Relaxed point defects in ScPd2Zn (I4/mmm)

Each is one defect in a periodic cell, named by the atoms that it adds and removes. Nearby atoms may have rearranged, and its site needn't be the most stable one. Unless it was free, the lattice is the bulk crystal's, which may come from another functional.

One Pd vacancy (Pd23Sc12Zn12), relaxed in r2SCAN:
47
Lattice="-4.116 4.116 -7.3648 -6.1739 -6.1739 -3.6824 -6.1739 6.1739 3.6824" pbc="T T T"
Sc -10.289 -1.967 -10.879
Sc -12.268 -0.001 -7.533
Sc -8.29 -0.016 -7.502
Zn -10.286 2.083 -7.414
Zn -6.173 2.043 -7.334
Pd -10.289 -0.027 -5.616
Pd -12.303 2.004 -5.562
Pd -8.279 1.999 -5.557
Pd -8.232 -2.058 -5.524
Pd -6.219 -0.048 -5.528
Pd -4.108 2.042 -5.508
Pd -14.347 4.054 -5.516
Pd -10.291 4.118 -5.511
Pd -6.232 4.062 -5.521
Pd -12.331 6.19 -5.531
Pd -8.253 6.186 -5.524
Zn -12.321 0.018 -3.68
Zn -8.266 -0.01 -3.683
Zn -4.11 -0.006 -3.71
Sc -14.37 2.027 -3.66
Sc -10.299 2.047 -3.678
Sc -6.199 2.024 -3.709
Zn -12.346 4.096 -3.683
Zn -8.241 4.114 -3.689
Zn -4.105 4.06 -3.714
Sc -10.301 6.163 -3.651
Zn -8.235 8.232 -3.68
Sc -6.182 -2.11 -3.554
Pd -8.297 -2.003 -1.852
Pd -4.053 -2.002 -1.85
Pd -4.131 2.044 -1.859
Pd -6.168 4.128 -1.908
Pd -8.181 6.179 -1.895
Pd -10.341 0.044 -1.797
Pd -6.179 0 -1.838
Pd -2.002 0.035 -1.789
Pd -8.223 2.068 -1.844
Pd -10.295 4.112 -1.811
Pd -12.342 2.091 -1.748
Sc -8.222 0.008 0.002
Sc -4.125 0.008 0.004
Zn -10.24 2.078 0.045
Zn -6.173 2.078 0
Zn -2.11 2.082 0.025
Sc -4.154 4.139 -0.018
Sc -8.184 4.156 -0.013
Pd -6.174 4.162 1.909
